Relaxed crystal structures

Bi(CO3)F (Amm2), relaxed in rev-vdW-DF2:
{"group": "Amm2", "cell": {"a": 4.984, "b": 4.267, "c": 7.274}, "sites": [["Bi", "2a", 0, 0, 0], ["F", "2a", 0, 0, 0.6157], ["C", "2b", 0.5, 0, 0.1876], ["O", "2b", 0.5, 0, 0.0085], ["O", "4c", 0.2707, 0, 0.2701]]}

K2CaPb(CO3)2F2 (Pmm2), relaxed in rev-vdW-DF2:
{"group": "Pmm2", "cell": {"a": 5.202, "b": 4.547, "c": 9.124}, "sites": [["Pb", "1a", 0, 0, 0], ["Ca", "1c", 0.5, 0, 0.5064], ["C", "1c", 0.5, 0, 0.1859], ["O", "1c", 0.5, 0, 0.0428], ["O", "2e", 0.286, 0, 0.258], ["C", "1a", 0, 0, 0.6652], ["O", "1a", 0, 0, 0.5234], ["O", "2e", 0.2177, 0, 0.7346], ["K", "1b", 0, 0.5, 0.3521], ["K", "1d", 0.5, 0.5, 0.8262], ["F", "1b", 0, 0.5, 0.9331], ["F", "1d", 0.5, 0.5, 0.5067]]}

K4Sr3Bi(CO3)4SF3 (Pmm2), relaxed in rev-vdW-DF2:
{"group": "Pmm2", "cell": {"a": 10.474, "b": 4.961, "c": 9.057}, "sites": [["Bi", "1a", 0, 0, 0], ["Sr", "1c", 0.5, 0, 0.0004], ["Sr", "2e", 0.2494, 0, 0.5002], ["C", "2e", 0.2497, 0, 0.1666], ["O", "2e", 0.2484, 0, 0.0235], ["O", "2e", 0.1429, 0, 0.2398], ["O", "2e", 0.3574, 0, 0.2373], ["C", "1a", 0, 0, 0.6678], ["O", "1a", 0, 0, 0.5238], ["O", "2e", 0.1073, 0, 0.7388], ["C", "1c", 0.5, 0, 0.6657], ["O", "1c", 0.5, 0, 0.5225], ["O", "2e", 0.3927, 0, 0.7377], ["K", "1b", 0, 0.5, 0.3349], ["K", "1d", 0.5, 0.5, 0.3354], ["K", "2f", 0.2672, 0.5, 0.82], ["S", "1b", 0, 0.5, 0.9492], ["F", "1d", 0.5, 0.5, -0.0053], ["F", "2f", 0.2573, 0.5, 0.4971]]}

K4Sr3Bi(CO3)4SeF3 (Pmm2), relaxed in rev-vdW-DF2:
{"group": "Pmm2", "cell": {"a": 10.424, "b": 5.063, "c": 9.095}, "sites": [["Bi", "1a", 0, 0, -0.0059], ["Sr", "1c", 0.5, 0, 0], ["Sr", "2e", 0.2532, 0, 0.4975], ["C", "2e", 0.2492, 0, 0.1669], ["O", "2e", 0.2481, 0, 0.0235], ["O", "2e", 0.1437, 0, 0.24], ["O", "2e", 0.3592, 0, 0.2357], ["C", "1a", 0, 0, 0.6654], ["O", "1a", 0, 0, 0.5228], ["O", "2e", 0.1082, 0, 0.736], ["C", "1c", 0.5, 0, 0.6671], ["O", "1c", 0.5, 0, 0.524], ["O", "2e", 0.3921, 0, 0.7383], ["K", "1b", 0, 0.5, 0.3895], ["K", "1d", 0.5, 0.5, 0.3252], ["K", "2f", 0.2609, 0.5, 0.8323], ["Se", "1b", 0, 0.5, 1.0575], ["F", "1d", 0.5, 0.5, -0.0045], ["F", "2f", 0.2515, 0.5, 0.5081]]}

Rb4Ba3Bi(CO3)4SeF3 (Pmm2), relaxed in rev-vdW-DF2:
{"group": "Pmm2", "cell": {"a": 5.439, "b": 5.291, "c": 18.834}, "sites": [["Bi", "1a", 0, 0, 0.0017], ["Ba", "1c", 0.5, 0, 0.2461], ["Ba", "1a", 0, 0, 0.5011], ["Ba", "1c", 0.5, 0, 0.7541], ["C", "1c", 0.5, 0, 0.0769], ["O", "1c", 0.5, 0, 0.0082], ["O", "2e", 0.2924, 0, 0.1115], ["C", "1a", 0, 0, 0.3329], ["O", "1a", 0, 0, 0.2636], ["O", "2e", 0.2075, 0, 0.367], ["C", "1c", 0.5, 0, 0.5863], ["O", "1c", 0.5, 0, 0.5171], ["O", "2e", 0.2927, 0, 0.6207], ["C", "1a", 0, 0, 0.8404], ["O", "1a", 0, 0, 0.7712], ["O", "2e", 0.2063, 0, 0.875], ["Rb", "1b", 0, 0.5, 0.1864], ["Rb", "1d", 0.5, 0.5, 0.4166], ["Rb", "1b", 0, 0.5, 0.6689], ["Rb", "1d", 0.5, 0.5, 0.9133], ["Se", "1b", 0, 0.5, 0.0173], ["F", "1d", 0.5, 0.5, 0.2576], ["F", "1b", 0, 0.5, 0.4997], ["F", "1d", 0.5, 0.5, 0.7473]]}

Rb4Sr3Bi(CO3)4SF3 (Pmm2), relaxed in rev-vdW-DF2:
{"group": "Pmm2", "cell": {"a": 5.257, "b": 5.059, "c": 18.284}, "sites": [["Bi", "1a", 0, 0, 0.0006], ["Sr", "1c", 0.5, 0, 0.2504], ["Sr", "1a", 0, 0, 0.5001], ["Sr", "1c", 0.5, 0, 0.7483], ["C", "1c", 0.5, 0, 0.0826], ["O", "1c", 0.5, 0, 0.0116], ["O", "2e", 0.2863, 0, 0.1181], ["C", "1a", 0, 0, 0.3343], ["O", "1a", 0, 0, 0.2632], ["O", "2e", 0.214, 0, 0.3696], ["C", "1c", 0.5, 0, 0.583], ["O", "1c", 0.5, 0, 0.512], ["O", "2e", 0.2861, 0, 0.6185], ["C", "1a", 0, 0, 0.8328], ["O", "1a", 0, 0, 0.7617], ["O", "2e", 0.2141, 0, 0.8681], ["Rb", "1b", 0, 0.5, 0.1807], ["Rb", "1d", 0.5, 0.5, 0.4177], ["Rb", "1b", 0, 0.5, 0.6658], ["Rb", "1d", 0.5, 0.5, 0.9089], ["S", "1b", 0, 0.5, 0.0119], ["F", "1d", 0.5, 0.5, 0.2558], ["F", "1b", 0, 0.5, 0.5], ["F", "1d", 0.5, 0.5, 0.7451]]}

Rb4Sr3Bi(CO3)4SF3 (Pmm2), relaxed in rev-vdW-DF2:
{"group": "Pmm2", "cell": {"a": 10.558, "b": 5.055, "c": 9.103}, "sites": [["Bi", "1a", 0, 0, 0.0007], ["Sr", "1c", 0.5, 0, 0.0013], ["Sr", "2e", 0.2494, 0, 0.4999], ["C", "2e", 0.2493, 0, 0.1663], ["O", "2e", 0.2487, 0, 0.0239], ["O", "2e", 0.1433, 0, 0.2388], ["O", "2e", 0.3561, 0, 0.2371], ["C", "1a", 0, 0, 0.67], ["O", "1a", 0, 0, 0.5271], ["O", "2e", 0.1065, 0, 0.7408], ["C", "1c", 0.5, 0, 0.6652], ["O", "1c", 0.5, 0, 0.5227], ["O", "2e", 0.3937, 0, 0.7368], ["Rb", "1b", 0, 0.5, 0.3414], ["Rb", "1d", 0.5, 0.5, 0.332], ["Rb", "2f", 0.2671, 0.5, 0.8218], ["S", "1b", 0, 0.5, 0.9708], ["F", "1d", 0.5, 0.5, 0.0013], ["F", "2f", 0.2543, 0.5, 0.497]]}

Rb3KSr3Bi(CO3)4SF3 (Pmm2), relaxed in rev-vdW-DF2:
{"group": "Pmm2", "cell": {"a": 5.252, "b": 5.025, "c": 18.249}, "sites": [["Bi", "1a", 0, 0, 0.0024], ["Sr", "1c", 0.5, 0, 0.249], ["Sr", "1a", 0, 0, 0.4996], ["Sr", "1c", 0.5, 0, 0.7488], ["C", "1c", 0.5, 0, 0.0831], ["O", "1c", 0.5, 0, 0.0119], ["O", "2e", 0.286, 0, 0.1186], ["C", "1a", 0, 0, 0.3331], ["O", "1a", 0, 0, 0.2617], ["O", "2e", 0.2141, 0, 0.3684], ["C", "1c", 0.5, 0, 0.5827], ["O", "1c", 0.5, 0, 0.5115], ["O", "2e", 0.2859, 0, 0.6182], ["C", "1a", 0, 0, 0.833], ["O", "1a", 0, 0, 0.7618], ["O", "2e", 0.2144, 0, 0.8683], ["K", "1b", 0, 0.5, 0.1835], ["Rb", "1d", 0.5, 0.5, 0.4169], ["Rb", "1b", 0, 0.5, 0.6662], ["Rb", "1d", 0.5, 0.5, 0.9124], ["S", "1b", 0, 0.5, 0.0211], ["F", "1d", 0.5, 0.5, 0.2529], ["F", "1b", 0, 0.5, 0.4989], ["F", "1d", 0.5, 0.5, 0.7459]]}

Cs4Ba3Bi(CO3)4SeF3 (Pmm2), relaxed in rev-vdW-DF2:
{"group": "Pmm2", "cell": {"a": 5.48, "b": 5.376, "c": 19.035}, "sites": [["Bi", "1a", 0, 0, 0.002], ["Ba", "1c", 0.5, 0, 0.2469], ["Ba", "1a", 0, 0, 0.5013], ["Ba", "1c", 0.5, 0, 0.7532], ["C", "1c", 0.5, 0, 0.0769], ["O", "1c", 0.5, 0, 0.0091], ["O", "2e", 0.2939, 0, 0.1113], ["C", "1a", 0, 0, 0.3337], ["O", "1a", 0, 0, 0.2652], ["O", "2e", 0.206, 0, 0.3674], ["C", "1c", 0.5, 0, 0.5862], ["O", "1c", 0.5, 0, 0.5178], ["O", "2e", 0.2943, 0, 0.6203], ["C", "1a", 0, 0, 0.8408], ["O", "1a", 0, 0, 0.7724], ["O", "2e", 0.2047, 0, 0.8751], ["Cs", "1b", 0, 0.5, 0.1849], ["Cs", "1d", 0.5, 0.5, 0.4179], ["Cs", "1b", 0, 0.5, 0.6675], ["Cs", "1d", 0.5, 0.5, 0.9067], ["Se", "1b", 0, 0.5, 0.0122], ["F", "1d", 0.5, 0.5, 0.2567], ["F", "1b", 0, 0.5, 0.5005], ["F", "1d", 0.5, 0.5, 0.7436]]}

Cs4Ba3Bi(CO3)4SeF3 (Pm), relaxed in rev-vdW-DF2:
{"group": "Pm", "cell": {"a": 5.529, "b": 5.337, "c": 19.059, "beta": 89.87}, "sites": [["Bi", "1a", -0.0419, 0, 0.0009], ["Ba", "1a", 0.5027, 0, 0.2483], ["Ba", "1a", 0.0001, 0, 0.5016], ["Ba", "1a", 0.4967, 0, 0.7524], ["C", "1a", 0.5084, 0, 0.0789], ["O", "1a", 0.5209, 0, 0.0106], ["O", "1a", 0.3046, 0, 0.1114], ["O", "1a", 0.7129, 0, 0.114], ["C", "1a", 0.002, 0, 0.3342], ["O", "1a", 0.0027, 0, 0.2658], ["O", "1a", 0.2058, 0, 0.368], ["O", "1a", 0.7975, 0, 0.3679], ["C", "1a", 0.4994, 0, 0.5858], ["O", "1a", 0.4997, 0, 0.5175], ["O", "1a", 0.2953, 0, 0.6199], ["O", "1a", 0.7029, 0, 0.6199], ["C", "1a", 0.0006, 0, 0.8396], ["O", "1a", -0.0059, 0, 0.7713], ["O", "1a", 0.2035, 0, 0.8727], ["O", "1a", 0.7972, 0, 0.8748], ["Cs", "1b", 0.0043, 0.5, 0.184], ["Cs", "1b", 0.5009, 0.5, 0.4187], ["Cs", "1b", -0.0023, 0.5, 0.6678], ["Cs", "1b", 0.5111, 0.5, 0.9058], ["Se", "1b", 0.0309, 0.5, 0.0107], ["F", "1b", 0.5035, 0.5, 0.2572], ["F", "1b", -0.0001, 0.5, 0.5015], ["F", "1b", 0.4969, 0.5, 0.7432]]}

Cs4Ba3Bi(CO3)4SeF3 (Pmm2), relaxed in rev-vdW-DF2:
{"group": "Pmm2", "cell": {"a": 5.387, "b": 10.966, "c": 9.485}, "sites": [["Cs", "1a", 0, 0, 0], ["Cs", "1b", 0, 0.5, 0.0295], ["Cs", "2g", 0, 0.2332, 0.4919], ["Ba", "1c", 0.5, 0, 0.6703], ["Ba", "2h", 0.5, 0.2526, 0.1678], ["Bi", "1d", 0.5, 0.5, 0.6711], ["C", "1c", 0.5, 0, 0.3317], ["C", "1d", 0.5, 0.5, 0.3514], ["C", "2h", 0.5, 0.2591, 0.8302], ["O", "1c", 0.5, 0, 0.1946], ["O", "1d", 0.5, 0.5, 0.2138], ["O", "2h", 0.5, 0.1024, 0.4006], ["O", "2h", 0.5, 0.1563, 0.8995], ["O", "2h", 0.5, 0.2589, 0.6935], ["O", "2h", 0.5, 0.3621, 0.8981], ["O", "2h", 0.5, 0.3975, 0.4196], ["Se", "1b", 0, 0.5, 0.6725], ["F", "1a", 0, 0, 0.6741], ["F", "2g", 0, 0.2444, 0.1662]]}

Cs4Ba3Bi(CO3)4SeF3 (P-6m2), relaxed in rev-vdW-DF2:
{"group": "P-6m2", "cell": {"a": 10.964, "c": 5.384}, "sites": [["Cs", "1a", 0, 0, 0], ["Cs", "3j", 0.5112, 0.4888, 0], ["Ba", "3k", 0.8345, 0.1655, 0.5], ["Bi", "1d", "1/3", "2/3", 0.5], ["C", "1f", "2/3", "1/3", 0.5], ["C", "3k", 0.1725, 0.8275, 0.5], ["O", "3k", 0.1037, 0.8963, 0.5], ["O", "3k", 0.5983, 0.4017, 0.5], ["O", "6m", 0.1043, 0.4134, 0.5], ["Se", "1c", "1/3", "2/3", 0], ["F", "3j", 0.8366, 0.1634, 0]]}
